Relaxed surfaces of Pd8Bi2Sb (C2/m)

Miller indices refer to the conventional cell with roughly a = 15.1 Å, b = 4.3 Å, c = 6.2 Å, beta = 105.4°. A slab's termination, or an adsorbate's site, needn't be the most stable one. Unless it was free, the lattice is the bulk crystal's, which may come from another functional.

A (51-1) slab (6 Bi, 24 Pd and 3 Sb atoms), relaxed in r2SCAN with the first 11 atoms held:
33
Lattice="7.554 0 0 -0.2112 10.5076 0 0 0 20.1167" pbc="T T F"
Bi 5.826 5.888 9.655
Pd 2.373 9.612 9.814
Pd 6.864 3.076 9.892
Pd 3.187 6.772 9.856
Pd 5.366 8.691 10.004
Sb 0 0 10.058
Pd 1.977 1.816 10.113
Pd 0.478 7.432 10.225
Pd 4.97 0.895 10.303
Pd 4.156 3.735 10.261
Bi 1.517 4.62 10.462
Bi 0.573 3.358 7.238
Pd 5.564 4.244 7.516
Pd 4.857 7.098 7.488
Pd 1.723 0.453 7.604
Pd 0.212 6.193 7.604
Sb 2.234 7.999 7.662
Pd 4.282 9.81 7.795
Pd 6.601 1.149 7.876
Bi 3.948 2.064 7.938
Pd 2.829 4.911 7.857
Pd 7.132 8.905 7.882
Pd 0.21 1.603 12.235
Bi 3.395 8.443 12.178
Pd 0.741 9.358 12.241
Pd 3.061 0.698 12.322
Pd 4.514 5.597 12.26
Sb 5.109 2.508 12.455
Pd 7.131 4.315 12.512
Pd 5.619 10.055 12.513
Pd 2.485 3.41 12.628
Pd 1.779 6.264 12.6
Bi 6.77 7.15 12.879

A (51-1) slab with S added as an adsorbate (6 Bi, 24 Pd, 1 S and 3 Sb atoms), relaxed in r2SCAN with the first 18 atoms held:
34
Lattice="7.554 0 0 -0.2112 10.5076 0 0 0 20.1167" pbc="T T F"
Bi 0.573 3.358 5.988
Pd 4.857 7.098 6.238
Pd 5.564 4.244 6.266
Pd 1.723 0.453 6.354
Pd 0.212 6.193 6.354
Sb 2.234 7.999 6.412
Pd 4.282 9.81 6.545
Pd 6.601 1.149 6.626
Pd 2.829 4.911 6.607
Pd 7.132 8.905 6.632
Bi 3.948 2.064 6.688
Bi 5.826 5.888 8.405
Pd 6.864 3.076 8.642
Pd 3.187 6.772 8.606
Pd 2.373 9.612 8.564
Sb 0 0 8.808
Pd 5.366 8.691 8.754
Pd 1.977 1.816 8.863
Pd 4.091 3.725 8.884
Pd 4.997 0.959 9.042
Pd 0.407 7.613 9.147
Bi 1.484 4.617 9.171
Pd 7.361 1.642 10.947
Bi 3.407 8.372 10.924
Pd 4.502 5.539 10.976
Pd 3.394 0.706 11.206
Sb 4.964 2.832 11.193
Pd 0.908 9.573 11.157
Pd 5.704 9.785 11.226
Pd 7.12 4.437 11.281
Pd 1.814 6.192 11.333
Pd 2.252 3.219 11.441
Bi 6.844 7.214 11.684
S 1.476 1.128 12.431

A (51-1) slab with S added as an adsorbate (6 Bi, 24 Pd, 1 S and 3 Sb atoms), relaxed in r2SCAN with the first 18 atoms held:
34
Lattice="7.554 0 0 -0.2112 10.5076 0 0 0 20.1167" pbc="T T F"
Bi 0.573 3.358 5.988
Pd 4.857 7.098 6.238
Pd 5.564 4.244 6.266
Pd 1.723 0.453 6.354
Pd 0.212 6.193 6.354
Sb 2.234 7.999 6.412
Pd 4.282 9.81 6.545
Pd 6.601 1.149 6.626
Pd 2.829 4.911 6.607
Pd 7.132 8.905 6.632
Bi 3.948 2.064 6.688
Bi 5.826 5.888 8.405
Pd 6.864 3.076 8.642
Pd 3.187 6.772 8.606
Pd 2.373 9.612 8.564
Sb 0 0 8.808
Pd 5.366 8.691 8.754
Pd 1.977 1.816 8.863
Pd 4.86 0.86 8.968
Pd 0.497 7.426 8.967
Pd 4.167 3.658 9.086
Bi 1.524 4.62 9.053
Pd 7.416 1.649 11.006
Bi 2.578 8.206 11.024
Pd 2.498 0.444 11.106
Pd 6.108 4.246 11.121
Pd 3.756 5.713 11.082
Pd 0.013 9.224 11.05
Sb 4.692 1.982 11.323
Pd 2.429 3.318 11.336
Pd 4.888 9.805 11.254
Pd 0.809 5.869 11.431
Bi 5.947 7.179 11.808
S 0.412 3.612 12.351

A (51-1) slab (6 Bi, 24 Pd and 3 Sb atoms), relaxed in r2SCAN with the first 18 atoms held:
33
Lattice="7.554 0 0 -0.2112 10.5076 0 0 0 20.1167" pbc="T T F"
Bi 0.573 3.358 5.988
Pd 4.857 7.098 6.238
Pd 5.564 4.244 6.266
Pd 1.723 0.453 6.354
Pd 0.212 6.193 6.354
Sb 2.234 7.999 6.412
Pd 4.282 9.81 6.545
Pd 6.601 1.149 6.626
Pd 2.829 4.911 6.607
Pd 7.132 8.905 6.632
Bi 3.948 2.064 6.688
Bi 5.826 5.888 8.405
Pd 6.864 3.076 8.642
Pd 3.187 6.772 8.606
Pd 2.373 9.612 8.564
Sb 0 0 8.808
Pd 5.366 8.691 8.754
Pd 1.977 1.816 8.863
Pd 4.128 3.696 8.922
Pd 4.908 0.921 8.958
Pd 0.424 7.467 9.015
Bi 1.486 4.629 9.136
Bi 3.415 8.474 10.925
Pd 0.235 1.617 10.988
Pd 4.549 5.522 10.968
Pd 0.755 9.382 11.006
Pd 3.084 0.731 11.07
Sb 5.124 2.545 11.143
Pd 5.619 10.143 11.197
Pd 2.483 3.442 11.321
Pd 7.189 4.316 11.271
Pd 1.824 6.267 11.292
Bi 6.798 7.127 11.614

A (51-1) slab (6 Bi, 24 Pd and 3 Sb atoms), relaxed in HSE06+D4 with the first 18 atoms held:
33
Lattice="7.554 0 0 -0.2112 10.5076 0 0 0 20.1167" pbc="T T F"
Bi 0.573 3.358 5.988
Pd 4.857 7.098 6.238
Pd 5.564 4.244 6.266
Pd 1.723 0.453 6.354
Pd 0.212 6.193 6.354
Sb 2.234 7.999 6.412
Pd 4.282 9.81 6.545
Pd 6.601 1.149 6.626
Pd 2.829 4.911 6.607
Pd 7.132 8.905 6.632
Bi 3.948 2.064 6.688
Bi 5.826 5.888 8.405
Pd 6.864 3.076 8.642
Pd 3.187 6.772 8.606
Pd 2.373 9.612 8.564
Sb 0 0 8.808
Pd 5.366 8.691 8.754
Pd 1.977 1.816 8.863
Pd 4.905 0.919 8.937
Pd 4.116 3.727 8.886
Pd 0.429 7.48 8.923
Bi 1.476 4.615 9.124
Pd 0.121 1.641 10.924
Pd 4.435 5.65 10.919
Bi 3.33 8.481 10.859
Sb 5.067 2.523 11.043
Pd 0.714 9.398 10.972
Pd 3.072 0.722 11.063
Pd 7.005 4.412 11.139
Pd 1.682 6.341 11.226
Pd 5.547 10.068 11.205
Pd 2.494 3.477 11.286
Bi 6.656 7.254 11.434

A (51-1) slab with S added as an adsorbate (6 Bi, 24 Pd, 1 S and 3 Sb atoms), relaxed in HSE06+D4 with the first 18 atoms held:
34
Lattice="7.554 0 0 -0.2112 10.5076 0 0 0 20.1167" pbc="T T F"
Bi 0.573 3.358 5.988
Pd 4.857 7.098 6.238
Pd 5.564 4.244 6.266
Pd 1.723 0.453 6.354
Pd 0.212 6.193 6.354
Sb 2.234 7.999 6.412
Pd 4.282 9.81 6.545
Pd 6.601 1.149 6.626
Pd 2.829 4.911 6.607
Pd 7.132 8.905 6.632
Bi 3.948 2.064 6.688
Bi 5.826 5.888 8.405
Pd 6.864 3.076 8.642
Pd 3.187 6.772 8.606
Pd 2.373 9.612 8.564
Sb 0 0 8.808
Pd 5.366 8.691 8.754
Pd 1.977 1.816 8.863
Pd 4.074 3.755 8.824
Pd 4.99 0.961 8.994
Pd 0.425 7.618 9.014
Bi 1.471 4.612 9.133
Pd 7.355 1.641 10.914
Pd 4.437 5.517 10.946
Bi 3.384 8.407 10.864
Sb 4.949 2.795 11.051
Pd 0.892 9.568 11.1
Pd 3.379 0.702 11.167
Pd 7.076 4.45 11.216
Pd 1.751 6.281 11.239
Pd 5.67 9.816 11.224
Pd 2.278 3.228 11.385
Bi 6.765 7.248 11.453
S 1.48 1.15 12.342
